Relaxed structures: P63/mmc NiSb(10-10) on Fm-3m Cu(111)

3 cells of NiSb(10-10) on 11 of Cu(111), with [1-213] along [2-31]; the film is strained by +4.2% and −2.8% in the plane and −0.4% along its normal. The learned potential PET-MAD placed the film on the substrate, for up to three pairs of terminations. DFT then relaxed up to 6 Å on each side of the interface, with the rest of the substrate held and the rest of the film rigid, and the same atoms of each slab alone.

The interface (66 Cu, 24 Ni and 24 Sb atoms), relaxed in r2SCAN+rVV10:
114
Lattice="-1.262 6.5574 0 -8.8338 -2.1858 0 0 0 38.4" pbc="T T F"
Cu -7.571 -1.462 7.119
Cu -8.833 0.724 7.119
Cu -6.309 0.724 7.119
Cu -3.785 0.724 7.119
Cu -1.261 0.724 7.119
Cu -7.571 2.909 7.119
Cu -5.047 2.909 7.119
Cu -2.523 2.909 7.119
Cu -6.309 5.095 7.119
Cu -3.785 5.095 7.119
Cu -1.261 5.095 7.119
Cu -8.834 -0.734 9.147
Cu -6.31 -0.734 9.147
Cu -3.786 -0.734 9.147
Cu -7.572 1.452 9.147
Cu -5.048 1.452 9.147
Cu -2.524 1.452 9.147
Cu -8.834 3.638 9.147
Cu -6.31 3.638 9.147
Cu -3.786 3.638 9.147
Cu -1.262 3.638 9.147
Cu -2.524 5.824 9.147
Cu -8.829 -2.184 11.179
Cu -7.567 0.002 11.179
Cu -5.043 0.002 11.179
Cu -2.519 0.002 11.179
Cu -8.829 2.188 11.179
Cu -6.305 2.188 11.179
Cu -3.781 2.188 11.179
Cu -1.257 2.188 11.179
Cu -7.567 4.374 11.179
Cu -5.043 4.374 11.179
Cu -2.519 4.374 11.179
Cu -7.574 -1.477 13.2
Cu -8.817 0.721 13.247
Cu -6.311 0.745 13.215
Cu -3.794 0.725 13.224
Cu -1.258 0.735 13.243
Cu -5.037 2.935 13.219
Cu -2.533 2.916 13.229
Cu -6.295 5.094 13.211
Cu -3.773 5.109 13.25
Cu -1.271 5.103 13.223
Cu -7.564 2.899 13.25
Cu -6.32 -0.726 15.166
Cu -5.06 1.532 15.242
Cu -1.272 3.631 15.23
Cu -8.764 -0.784 15.286
Cu -3.791 -0.735 15.286
Cu -2.574 1.441 15.256
Cu -8.853 3.59 15.263
Cu -6.311 3.646 15.286
Cu -3.796 3.659 15.325
Cu -2.522 5.843 15.337
Cu -7.548 1.404 15.377
Cu -5.215 0.124 17.113
Cu -1.204 2.081 17.119
Cu -7.628 4.512 17.153
Cu -8.891 2.097 17.303
Cu -2.556 4.379 17.348
Cu -2.508 -0.003 17.373
Cu -3.857 2.214 17.433
Cu -5.096 4.406 17.414
Cu -6.371 2.284 17.465
Cu -1.271 6.503 17.491
Cu -7.609 0.026 17.764
Sb -4.246 -0.255 19.32
Sb -1.911 2.814 19.33
Sb -8.125 3.453 19.332
Ni -6.536 -0.698 20.196
Ni -8.442 1.054 20.192
Ni -2.082 0.408 20.273
Ni -4.069 2.145 20.296
Ni -5.895 3.961 20.268
Ni -1.524 5.143 20.26
Sb -8.727 -1.26 21.328
Sb -6.257 1.619 21.338
Sb -3.71 4.557 21.353
Sb -3.072 1.275 22.485
Sb -9.385 1.998 22.454
Sb -6.861 4.921 22.459
Ni -5.289 0.724 23.584
Ni -0.857 1.826 23.58
Ni -7.178 2.55 23.574
Ni -2.758 3.639 23.589
Ni -9.069 4.369 23.571
Ni -4.653 5.472 23.588
Sb -7.491 0.183 24.713
Sb -4.967 3.097 24.713
Sb -2.443 6.011 24.713
Sb -4.336 -0.183 25.819
Sb -1.812 2.731 25.819
Sb -8.122 3.46 25.819
Ni -6.537 -0.737 26.946
Ni -2.136 0.372 26.943
Ni -8.446 1.1 26.943
Ni -4.013 2.177 26.946
Ni -5.922 4.015 26.943
Ni -1.489 5.092 26.946
Sb -8.754 -1.275 28.017
Sb -6.23 1.639 28.017
Sb -3.706 4.554 28.017
Sb -3.079 1.271 29.279
Sb -9.389 2 29.279
Sb -6.865 4.914 29.279
Ni -5.338 0.732 30.195
Ni -0.817 1.808 30.193
Ni -7.126 2.537 30.193
Ni -2.814 3.647 30.195
Ni -9.124 4.375 30.195
Ni -4.603 5.451 30.193
Sb -7.493 0.177 31.383
Sb -4.969 3.091 31.383
Sb -2.445 6.006 31.383

The strained slab of P63/mmc NiSb(10-10) alone (24 Ni and 24 Sb atoms), relaxed in r2SCAN+rVV10:
48
Lattice="-1.262 6.5574 0 -8.8338 -2.1858 0 0 0 25.6" pbc="T T F"
Sb -4.328 -0.181 6.686
Sb -1.816 2.749 6.686
Sb -8.107 3.456 6.686
Ni -6.486 -0.742 7.87
Ni -2.172 0.379 7.87
Ni -8.486 1.101 7.87
Ni -3.968 2.182 7.871
Ni -5.954 4.012 7.873
Ni -1.438 5.099 7.87
Sb -8.748 -1.271 8.788
Sb -6.225 1.637 8.788
Sb -3.699 4.56 8.788
Sb -3.067 1.282 10.047
Sb -9.377 2.01 10.047
Sb -6.852 4.921 10.048
Ni -5.282 0.741 11.121
Ni -0.851 1.819 11.12
Ni -7.161 2.546 11.12
Ni -2.759 3.656 11.12
Ni -9.069 4.385 11.12
Ni -4.639 5.462 11.122
Sb -7.484 0.187 12.244
Sb -4.96 3.102 12.244
Sb -2.437 6.016 12.244
Sb -4.329 -0.179 13.35
Sb -1.805 2.736 13.35
Sb -8.115 3.464 13.35
Ni -6.53 -0.732 14.477
Ni -2.129 0.376 14.475
Ni -8.439 1.105 14.475
Ni -4.006 2.182 14.477
Ni -5.915 4.019 14.475
Ni -1.482 5.096 14.477
Sb -8.746 -1.27 15.548
Sb -6.223 1.644 15.548
Sb -3.699 4.558 15.548
Sb -3.072 1.276 16.811
Sb -9.382 2.005 16.811
Sb -6.858 4.919 16.811
Ni -5.331 0.737 17.726
Ni -0.81 1.813 17.724
Ni -7.119 2.542 17.724
Ni -2.807 3.652 17.726
Ni -9.117 4.38 17.726
Ni -4.596 5.456 17.724
Sb -7.486 0.182 18.914
Sb -4.962 3.096 18.914
Sb -2.438 6.011 18.914
